Hexagonal La3IrIn3Sn2 from first principles

The starting structure is a guess, made by putting other elements into another crystal's structure, and relaxing or resizing it with learned potentials.

We optimised the atoms and lattice with plane-wave r2SCAN in our DFT code, keeping the symmetry. We then ran OFR2 (VASP) on the result. For comparison we relaxed it with PBEsol (our DFT code) and the machine-learned potential PET-OMat-S.

Computing times, on virtual CPUs of a shared AMD EPYC server
Method | k-points | One run
r2SCAN (our DFT code) | 5×5×7 | 75 s on 1 CPU
r2SCAN (VASP) | 5×5×7 | not given
PBEsol (our DFT code) | 5×5×7 | 54 s on 1 CPU
OFR2 (VASP) | 5×5×7 | not given
r2SCAN+SOC (our DFT code) | 5×5×7 | 97 s on 2 CPUs
HSE06 (our DFT code) | 5×5×7 | 1.7 min on 8 CPUs
HSE03 (our DFT code) | 5×5×7 | 78 s on 8 CPUs
PET-OMat-S | n/a | under 1 s on 1 CPU
One run is the wall time to compute the 9-atom cell from scratch, at fixed geometry with those k-points, plus any analysis of its bands, orbitals and charges, which differs between methods.

OFR2 is an orbital-free form of r2SCAN, made for metals, which takes the density's Laplacian in place of the kinetic energy density. The density of states is a broadened average over interpolated bands, and can be 20% or more from the value at the Fermi level itself. The k-mesh alone can make changes of about 3% in the density of states, so its trend here is hardly resolved.

data_La3IrIn3Sn2
_symmetry_space_group_name_H-M 'P-62m'
_symmetry_Int_Tables_number 189
_cell_length_a 7.778
_cell_length_b 7.778
_cell_length_c 4.607
_cell_angle_alpha 90
_cell_angle_beta 90
_cell_angle_gamma 120
loop_
_atom_site_label
_atom_site_fract_x
_atom_site_fract_y
_atom_site_fract_z
In1 0 0.2282 0.5
Sn1 0.3333 0.6667 0.5
La1 0 0.6111 0
Ir1 0 0 0

At 0 K, PBEsol finds no imaginary vibration at the zone centre.

Property | Method and value
Formation energy (eV/atom) | r2SCAN gives −0.812, PBEsol gives −0.715, PET-OMat-S gives −0.699
Bulk modulus (GPa) | PBEsol gives 73, PET-OMat-S gives 59
Density of states within 0.4 eV of E_F (states/eV per atom) | r2SCAN gives 0.37, PBEsol gives 0.41, OFR2 gives 0.42
Shear modulus (GPa) | PBEsol gives 45, PET-OMat-S gives 33